Relaxed point defects in Cu3Sn (P63/mmc)

Each is one defect in a periodic cell, named by the atoms that it adds and removes. Nearby atoms may have rearranged, and its site needn't be the most stable one. Unless it was free, the lattice is the bulk crystal's, which may come from another functional.

Os in place of one Cu atom (Cu35OsSn12), relaxed in r2SCAN:
48
Lattice="8.2677 4.7733 0 -8.2677 4.7733 0 2.7559 4.7733 8.5399" pbc="T T T"
Sn 0.014 3.171 1.052
Os 2.756 3.157 1.067
Cu -2.757 3.292 1.067
Cu -7.046 5.509 1.076
Cu -3.978 5.509 1.059
Cu -1.417 5.509 1.065
Cu 1.483 5.546 1.075
Cu 4.029 5.546 1.06
Cu 6.929 5.509 1.07
Sn -2.77 7.944 1.083
Sn 2.756 8.002 1.067
Cu 0.001 8.065 1.068
Cu -1.451 4.019 3.185
Cu 1.456 4.054 3.226
Cu 4.023 4.076 3.229
Cu -2.738 6.218 3.208
Sn -5.507 6.337 3.203
Cu 2.754 6.292 3.202
Cu 8.251 6.251 3.218
Sn -0.008 6.38 3.21
Sn 5.512 6.368 3.207
Cu -1.277 8.816 3.2
Cu 1.296 8.791 3.212
Cu 4.221 8.789 3.201
Cu -1.464 5.519 5.348
Cu 1.464 5.519 5.327
Sn -2.755 7.946 5.307
Sn 8.268 7.959 5.337
Cu 0 8.067 5.337
Cu 5.518 8.07 5.316
Cu 1.291 10.294 5.311
Cu 4.225 10.294 5.323
Cu 4.043 5.52 5.352
Sn 2.755 7.946 5.368
Cu -5.518 8.07 5.359
Cu -1.291 10.294 5.364
Cu 4.245 8.849 7.446
Cu 6.812 8.828 7.449
Cu 2.738 6.218 7.467
Sn 5.507 6.337 7.472
Sn 0.008 6.38 7.465
Cu -4.221 8.789 7.474
Cu -1.296 8.791 7.463
Cu 1.277 8.816 7.475
Cu 9.718 8.792 7.49
Cu 0.017 11.025 7.457
Sn 2.756 11.142 7.468
Cu 5.513 11.065 7.473
